Relaxed structures: Sb4Te2Se

In Sb4Te2Se, one Te atom in 12 (site 1 of 2) was replaced by Cl or Br. All runs used one cell of 42 atoms, in which the atoms and the lattice relaxed.

Sb4Te2Se (C2/m), relaxed in r2SCAN+D3(BJ)-ATM (our DFT code):
{"group": "C2/m", "cell": {"a": 7.344, "b": 4.241, "c": 28.122, "beta": 94.85}, "sites": [["Sb", "4i", 0.0322, 0, 0.0985], ["Sb", "4i", 0.0391, 0.5, 0.6162], ["Sb", "4i", 0.1812, 0.5, 0.0434], ["Sb", "4i", 0.2471, 0, 0.7418], ["Se", "4i", 0.1066, 0, 0.3208], ["Te", "4i", 0.1003, 0.5, 0.8029], ["Te", "4i", 0.1863, 0, 0.5554]]}

Sb4Te2Se (C2/m), relaxed in SCAN+rVV10 (VASP):
{"group": "C2/m", "cell": {"a": 7.384, "b": 4.256, "c": 27.027, "beta": 94.96}, "sites": [["Sb", "4i", 0.0323, 0, 0.0997], ["Sb", "4i", 0.0398, 0.5, 0.6175], ["Sb", "4i", 0.1812, 0.5, 0.0412], ["Sb", "4i", 0.2492, 0, 0.7479], ["Se", "4i", 0.105, 0, 0.3171], ["Te", "4i", 0.1027, 0.5, 0.8123], ["Te", "4i", 0.1871, 0, 0.5539]]}

Sb4Te2Se (C2/m), relaxed in HSE06+D3(BJ) (our DFT code):
{"group": "C2/m", "cell": {"a": 7.228, "b": 4.174, "c": 26.694, "beta": 95.17}, "sites": [["Sb", "4i", 0.0334, 0, 0.1004], ["Sb", "4i", 0.0381, 0.5, 0.6148], ["Sb", "4i", 0.1807, 0.5, 0.0424], ["Sb", "4i", 0.2477, 0, 0.7444], ["Se", "4i", 0.1068, 0, 0.3202], ["Te", "4i", 0.1027, 0.5, 0.8087], ["Te", "4i", 0.1836, 0, 0.551]]}

Cl substituting for Te (site 1 of 2) in Sb4Te2Se (C2/m), 1 in 12, relaxed in r2SCAN+D3(BJ) (our DFT code):
42
Lattice="6.385 -3.7004 -0.0097 6.3728 3.6794 -0.0194 2.0659 1.1927 27.5437" pbc="T T T"
Sb 2.121 1.222 1.183
Sb 6.371 1.216 1.172
Sb 10.624 1.211 1.164
Sb 4.244 -0.012 2.718
Sb 8.502 -0.006 2.703
Sb 6.379 3.672 2.703
Te 6.362 -1.252 5.382
Te 4.229 2.442 5.382
Te 8.48 2.434 5.367
Sb 2.108 1.214 7.095
Sb 6.356 1.208 7.09
Sb 10.61 1.205 7.076
Se 4.236 -0.017 8.824
Se 8.488 -0.022 8.809
Se 6.357 3.668 8.809
Sb 6.368 -1.256 10.582
Sb 10.613 -1.251 10.573
Sb 8.476 2.432 10.565
Te 2.124 1.208 12.271
Te 6.347 1.202 12.259
Te 10.613 1.222 12.252
Te 8.464 -0.04 15.239
Te 12.715 -0.044 15.23
Cl 4.194 -0.041 15.459
Sb 6.451 -1.318 16.964
Sb 10.602 -1.149 16.955
Sb 8.371 2.371 16.969
Se 8.358 -2.436 18.627
Se 10.587 1.063 18.617
Se 6.451 1.262 18.613
Sb 8.463 -0.043 20.411
Sb 12.712 -0.044 20.401
Sb 4.197 -0.039 20.573
Te 6.345 -1.267 22.149
Te 10.592 -1.265 22.139
Te 8.462 2.423 22.139
Sb 8.444 -2.499 24.792
Sb 6.33 1.192 24.794
Sb 10.576 1.168 24.782
Sb 4.2 -0.037 26.319
Sb 8.454 -0.045 26.328
Sb 12.706 -0.05 26.318

Cl substituting for Te (site 1 of 2) in Sb4Te2Se (C2/m), 1 in 12, relaxed in rVV10 (our DFT code):
42
Lattice="6.5229 -3.7882 -0.0132 6.5036 3.7548 -0.0263 2.0862 1.2045 27.7793" pbc="T T T"
Sb 2.156 1.245 1.246
Sb 6.499 1.234 1.226
Sb 10.841 1.223 1.22
Sb 4.332 -0.017 2.804
Sb 8.675 -0.024 2.789
Sb 6.498 3.748 2.789
Te 6.49 -1.289 5.421
Te 4.31 2.488 5.421
Te 8.65 2.476 5.406
Sb 10.825 1.218 7.143
Sb 2.144 1.234 7.169
Sb 6.479 1.223 7.158
Se 4.317 -0.025 8.948
Se 8.66 -0.036 8.925
Se 6.48 3.741 8.925
Sb 6.497 -1.296 10.749
Sb 10.829 -1.29 10.735
Sb 8.64 2.47 10.728
Te 10.825 1.243 12.444
Te 2.166 1.222 12.47
Te 6.465 1.214 12.46
Te 8.624 -0.053 15.24
Te 6.447 3.718 15.24
Cl 4.301 -0.035 15.502
Sb 6.561 -1.357 17.007
Sb 10.809 -1.205 16.994
Sb 8.531 2.407 16.992
Se 8.504 -2.495 18.713
Se 10.794 1.047 18.7
Se 6.581 1.282 18.697
Sb 8.628 -0.05 20.557
Sb 6.451 3.72 20.557
Sb 4.292 -0.04 20.762
Te 6.466 -1.313 22.337
Te 10.799 -1.309 22.324
Te 8.617 2.457 22.337
Sb 10.773 1.175 24.946
Sb 8.605 -2.578 24.959
Sb 6.446 1.204 24.96
Sb 4.266 -0.055 26.512
Sb 8.612 -0.063 26.524
Sb 6.432 3.713 26.524

Cl substituting for Te (site 1 of 2) in Sb4Te2Se (C2/m), 1 in 12, relaxed in SCAN+rVV10 (VASP):
42
Lattice="6.4135 -3.7446 -0.0191 6.3774 3.682 -0.0381 2.0046 1.1573 26.6788" pbc="T T T"
Sb 10.639 1.186 1.032
Sb 2.119 1.215 1.07
Sb 6.38 1.201 1.052
Sb 4.256 -0.026 2.643
Sb 8.523 -0.038 2.612
Sb 6.379 3.676 2.612
Te 8.473 2.409 4.943
Te 6.363 -1.292 4.977
Te 10.626 -1.312 4.958
Sb 2.09 1.205 6.718
Sb 6.35 1.184 6.707
Sb 10.616 1.165 6.68
Se 8.485 -0.065 8.413
Se 4.227 -0.042 8.44
Se 6.337 3.657 8.413
Sb 6.361 -1.303 10.199
Sb 10.615 -1.308 10.18
Sb 8.461 2.402 10.172
Te 2.099 1.191 11.898
Te 6.332 1.173 11.877
Te 10.608 1.18 11.86
Te 8.452 -0.097 14.724
Te 12.705 -0.1 14.705
Cl 4.124 -0.101 15.011
Sb 6.456 -1.368 16.473
Sb 10.607 -1.193 16.454
Sb 8.347 2.337 16.479
Se 8.381 -2.53 18.13
Se 10.562 1.055 18.111
Se 6.393 1.208 18.113
Sb 8.439 -0.097 19.915
Sb 12.699 -0.111 19.896
Sb 4.156 -0.083 20.053
Te 8.436 2.388 21.649
Te 6.333 -1.324 21.67
Te 10.583 -1.322 21.651
Sb 8.417 -2.573 23.973
Sb 6.286 1.147 23.98
Sb 10.544 1.108 23.954
Sb 4.161 -0.08 25.548
Sb 8.425 -0.101 25.543
Sb 6.275 3.624 25.543

Cl substituting for Te (site 1 of 2) in Sb4Te2Se (C2/m), 1 in 12, relaxed in HSE06+D3(BJ) (our DFT code):
42
Lattice="6.3062 -3.6234 0.0022 6.3213 3.6496 0.0044 2.1231 1.2258 26.2341" pbc="T T T"
Sb 2.106 1.213 1.097
Sb 6.316 1.225 1.098
Sb 10.522 1.235 1.101
Sb 4.21 0.009 2.63
Sb 8.417 0.015 2.628
Sb 12.625 0.026 2.63
Te 6.319 -1.195 5.011
Te 4.222 2.437 5.011
Te 8.432 2.447 5.012
Sb 2.118 1.221 6.707
Sb 6.324 1.23 6.708
Sb 10.534 1.241 6.711
Se 4.221 0.015 8.4
Se 8.428 0.021 8.387
Se 12.636 0.033 8.389
Sb 6.333 -1.197 10.118
Sb 10.533 -1.173 10.12
Sb 8.427 2.444 10.12
Te 2.147 1.207 11.785
Te 6.304 1.218 11.783
Te 10.537 1.274 11.789
Te 8.426 0.026 14.449
Te 6.332 3.652 14.449
Cl 4.26 0.038 14.692
Sb 6.397 -1.256 16.163
Sb 10.514 -1.087 16.165
Sb 8.317 2.381 16.154
Se 8.327 -2.347 17.779
Se 10.535 1.129 17.781
Se 6.408 1.278 17.787
Sb 8.439 0.032 19.532
Sb 6.344 3.661 19.532
Sb 4.24 0.026 19.601
Te 6.306 -1.191 21.219
Te 4.218 2.425 21.219
Te 8.426 2.444 21.229
Sb 8.419 -2.4 23.58
Sb 6.329 1.232 23.58
Sb 10.534 1.236 23.583
Sb 4.217 0.013 25.103
Sb 8.428 0.023 25.11
Sb 6.33 3.655 25.11

Br substituting for Te (site 1 of 2) in Sb4Te2Se (C2/m), 1 in 12, relaxed in r2SCAN+D3(BJ) (our DFT code):
42
Lattice="6.3902 -3.7073 -0.0109 6.3747 3.6805 -0.0218 2.0586 1.1885 27.5848" pbc="T T T"
Sb 2.122 1.223 1.186
Sb 6.375 1.215 1.174
Sb 10.63 1.208 1.164
Sb 4.248 -0.013 2.719
Sb 8.507 -0.01 2.702
Sb 6.38 3.674 2.702
Te 6.366 -1.257 5.372
Te 10.62 -1.264 5.361
Te 8.483 2.432 5.355
Sb 2.111 1.212 7.084
Sb 6.355 1.204 7.079
Sb 10.615 1.204 7.062
Se 4.238 -0.019 8.803
Se 8.491 -0.026 8.8
Se 6.358 3.668 8.8
Sb 8.476 2.428 10.549
Sb 6.371 -1.263 10.567
Sb 10.617 -1.257 10.556
Te 6.358 1.206 12.241
Te 10.617 1.204 12.234
Te 2.112 1.214 12.256
Te 12.715 -0.053 15.283
Te 8.462 -0.048 15.294
Br 4.202 -0.039 15.355
Sb 6.464 -1.337 17.026
Sb 10.6 -1.139 17.015
Sb 8.344 2.352 17.035
Se 8.377 -2.46 18.691
Se 10.584 1.079 18.681
Se 6.427 1.245 18.673
Sb 8.461 -0.052 20.47
Sb 12.711 -0.051 20.459
Sb 4.191 -0.046 20.622
Te 6.342 -1.276 22.203
Te 10.591 -1.275 22.192
Te 8.457 2.417 22.19
Sb 8.444 -2.509 24.84
Sb 6.326 1.187 24.842
Sb 10.575 1.162 24.829
Sb 8.452 -0.053 26.374
Sb 12.706 -0.06 26.363
Sb 4.196 -0.043 26.368

Br substituting for Te (site 1 of 2) in Sb4Te2Se (C2/m), 1 in 12, relaxed in rVV10 (our DFT code):
42
Lattice="6.5274 -3.7915 -0.014 6.5076 3.7572 -0.0279 2.0824 1.2023 27.8336" pbc="T T T"
Sb 2.158 1.246 1.247
Sb 6.503 1.235 1.227
Sb 10.848 1.223 1.22
Sb 4.335 -0.017 2.803
Sb 8.682 -0.024 2.788
Sb 6.502 3.75 2.788
Te 6.495 -1.291 5.417
Te 4.312 2.49 5.417
Te 8.655 2.477 5.401
Sb 10.832 1.22 7.137
Sb 2.147 1.234 7.165
Sb 6.482 1.222 7.152
Se 4.321 -0.025 8.934
Se 8.667 -0.037 8.922
Se 13.011 -0.047 8.908
Sb 6.5 -1.296 10.739
Sb 10.837 -1.294 10.725
Sb 8.647 2.472 10.719
Te 10.833 1.226 12.432
Te 2.153 1.232 12.46
Te 6.484 1.224 12.45
Te 8.625 -0.057 15.3
Te 6.446 3.717 15.3
Br 4.295 -0.04 15.401
Sb 6.584 -1.375 17.078
Sb 10.811 -1.182 17.064
Sb 8.507 2.391 17.064
Se 8.528 -2.515 18.787
Se 10.796 1.072 18.773
Se 6.556 1.265 18.773
Sb 8.628 -0.054 20.627
Sb 6.449 3.719 20.627
Sb 4.29 -0.043 20.819
Te 6.465 -1.318 22.401
Te 10.801 -1.314 22.387
Te 8.618 2.455 22.399
Sb 8.606 -2.584 25.021
Sb 6.445 1.201 25.02
Sb 10.775 1.174 25.007
Sb 4.265 -0.058 26.574
Sb 8.613 -0.067 26.583
Sb 6.431 3.712 26.583

Br substituting for Te (site 1 of 2) in Sb4Te2Se (C2/m), 1 in 12, relaxed in r2SCAN+D3(BJ)-ATM (our DFT code):
42
Lattice="6.3964 -3.712 -0.0111 6.3799 3.6835 -0.0222 2.0596 1.1891 27.7383" pbc="T T T"
Sb 2.124 1.225 1.191
Sb 6.38 1.215 1.179
Sb 10.64 1.208 1.169
Sb 4.251 -0.014 2.723
Sb 8.515 -0.01 2.707
Sb 6.386 3.677 2.707
Te 6.372 -1.258 5.417
Te 10.63 -1.267 5.406
Te 8.492 2.434 5.4
Sb 2.113 1.213 7.129
Sb 6.362 1.205 7.123
Sb 10.625 1.204 7.107
Se 8.5 -0.027 8.848
Se 6.364 3.672 8.848
Se 4.242 -0.019 8.851
Sb 6.377 -1.263 10.617
Sb 10.628 -1.26 10.606
Sb 8.485 2.431 10.6
Te 2.114 1.216 12.306
Te 6.366 1.207 12.292
Te 10.628 1.204 12.284
Te 8.467 -0.051 15.398
Te 12.723 -0.056 15.387
Br 4.2 -0.044 15.455
Sb 6.471 -1.339 17.128
Sb 10.61 -1.141 17.117
Sb 8.351 2.353 17.138
Se 8.381 -2.463 18.798
Se 10.591 1.075 18.787
Se 6.435 1.247 18.779
Sb 8.466 -0.055 20.578
Sb 12.719 -0.055 20.567
Sb 4.191 -0.049 20.74
Te 6.348 -1.279 22.314
Te 10.6 -1.277 22.303
Te 8.465 2.419 22.301
Sb 8.451 -2.514 24.985
Sb 6.33 1.186 24.987
Sb 10.583 1.161 24.974
Sb 8.458 -0.055 26.518
Sb 12.716 -0.062 26.507
Sb 4.199 -0.044 26.512

Br substituting for Te (site 1 of 2) in Sb4Te2Se (C2/m), 1 in 12, relaxed in SCAN+rVV10 (VASP):
42
Lattice="6.42 -3.7182 -0.0124 6.4099 3.7008 -0.0249 2.0578 1.1881 26.7105" pbc="T T T"
Sb 10.684 1.225 1.045
Sb 2.136 1.227 1.07
Sb 6.413 1.227 1.056
Sb 4.276 -0.006 2.641
Sb 8.556 -0.004 2.621
Sb 6.418 3.699 2.621
Te 8.528 2.449 4.95
Te 6.399 -1.257 4.977
Te 10.674 -1.261 4.965
Sb 2.123 1.223 6.713
Sb 6.393 1.216 6.705
Sb 10.674 1.216 6.688
Se 4.264 -0.013 8.428
Se 8.536 -0.021 8.419
Se 6.393 3.691 8.419
Sb 6.403 -1.263 10.193
Sb 10.671 -1.254 10.18
Sb 8.523 2.446 10.172
Te 2.127 1.22 11.886
Te 6.396 1.218 11.871
Te 10.673 1.22 11.861
Te 8.489 -0.051 14.794
Te 12.763 -0.053 14.782
Br 4.214 -0.042 14.92
Sb 10.628 -1.135 16.538
Sb 6.484 -1.36 16.551
Sb 8.349 2.346 16.554
Se 8.442 -2.496 18.197
Se 10.623 1.129 18.185
Se 6.401 1.221 18.19
Sb 8.493 -0.051 19.977
Sb 12.766 -0.05 19.965
Sb 4.205 -0.047 20.084
Te 6.36 -1.285 21.716
Te 10.63 -1.28 21.704
Te 8.479 2.42 21.709
Sb 8.473 -2.521 24.013
Sb 6.348 1.19 24.014
Sb 10.617 1.168 24
Sb 8.485 -0.051 25.582
Sb 4.208 -0.046 25.582
Sb 6.342 3.662 25.582

Br substituting for Te (site 1 of 2) in Sb4Te2Se (C2/m), 1 in 12, relaxed in HSE06+D3(BJ) (our DFT code):
42
Lattice="6.3115 -3.6263 0.0027 6.3268 3.6528 0.0054 2.1282 1.2287 26.2914" pbc="T T T"
Sb 2.109 1.215 1.102
Sb 6.323 1.227 1.104
Sb 10.532 1.237 1.107
Sb 4.213 0.009 2.633
Sb 8.424 0.015 2.632
Sb 12.636 0.027 2.635
Te 6.325 -1.195 5.013
Te 4.226 2.44 5.013
Te 8.439 2.449 5.014
Sb 2.12 1.22 6.706
Sb 6.328 1.23 6.708
Sb 10.542 1.243 6.711
Se 4.223 0.015 8.39
Se 8.434 0.02 8.388
Se 12.645 0.033 8.391
Sb 6.337 -1.196 10.111
Sb 10.543 -1.175 10.114
Sb 8.437 2.448 10.114
Te 2.132 1.215 11.773
Te 6.323 1.227 11.774
Te 10.544 1.256 11.779
Te 8.439 0.027 14.511
Te 6.342 3.66 14.511
Br 4.249 0.03 14.616
Sb 6.433 -1.269 16.236
Sb 10.528 -1.056 16.239
Sb 8.308 2.373 16.225
Se 8.364 -2.36 17.85
Se 10.548 1.162 17.853
Se 6.395 1.269 17.859
Sb 8.451 0.036 19.598
Sb 6.355 3.666 19.598
Sb 4.247 0.029 19.671
Te 6.319 -1.194 21.282
Te 4.225 2.434 21.282
Te 8.435 2.447 21.291
Sb 8.429 -2.4 23.646
Sb 6.336 1.235 23.646
Sb 10.546 1.239 23.649
Sb 4.222 0.014 25.166
Sb 8.437 0.024 25.174
Sb 6.338 3.659 25.174
